Monoclinic Zr2PtGeSi from first principles

This crystal was built from Zr2NiGeSi (C2/m; itself a constructed crystal) by replacing Ni by Pt.

Method
Structure relaxed by r2SCAN in a DFT program. Relaxed separately: the machine-learned potential PET-OMat-S.

Computing times, on virtual CPUs of a shared AMD EPYC server
Method | k-points | One run
r2SCAN | 10×10×4 | 2.6 min on 1 CPU
r2SCAN+rVV10 | 10×10×4 | 1.7 min on 1 CPU
PET-OMat-S | n/a | under 1 s on 1 CPU
One run is the wall time to compute the 10-atom cell from scratch, at fixed geometry with those k-points, plus any analysis of its bands, orbitals and charges, which differs between methods.

The density of states is a broadened average over interpolated bands, and can be 20% or more from the value at the Fermi level itself.

Properties
Property | r2SCAN | PET-OMat-S
Formation energy (eV/atom) | −1.052 | −0.992
Volume per atom (Å³) | 17.47 | 17.69
Bulk modulus (GPa) | 165 | 151
Density of states within 0.4 eV of E_F (states/eV per atom) | 0.44 | n/a
Shear modulus (GPa) | 75 | 66
Debye temperature from elasticity (K) | 369 | 347

It has no band gap in r2SCAN, and the states at the Fermi level are mainly Zr d.

Stability
At 0 K, PBEsol in a DFT program finds no imaginary vibration at the zone centre.

Structure
The crystal is monoclinic (C2/m). Its primitive cell in fractional coordinates:
a, b, c = 5.531, 5.531, 9.654 Å; α, β, γ = 115.95°, 115.95°, 42.04°
Si 0.3698 0.3698 0.4362
Si 0.6302 0.6302 0.5638
Pt 0.2796 0.2796 0.6385
Pt 0.7204 0.7204 0.3615
Ge 0.4672 0.4672 0.1129
Ge 0.5328 0.5328 0.8871
Zr 0.9906 0.9906 0.321
Zr 0.0094 0.0094 0.679
Zr 0.19 0.19 0.1073
Zr 0.81 0.81 0.8927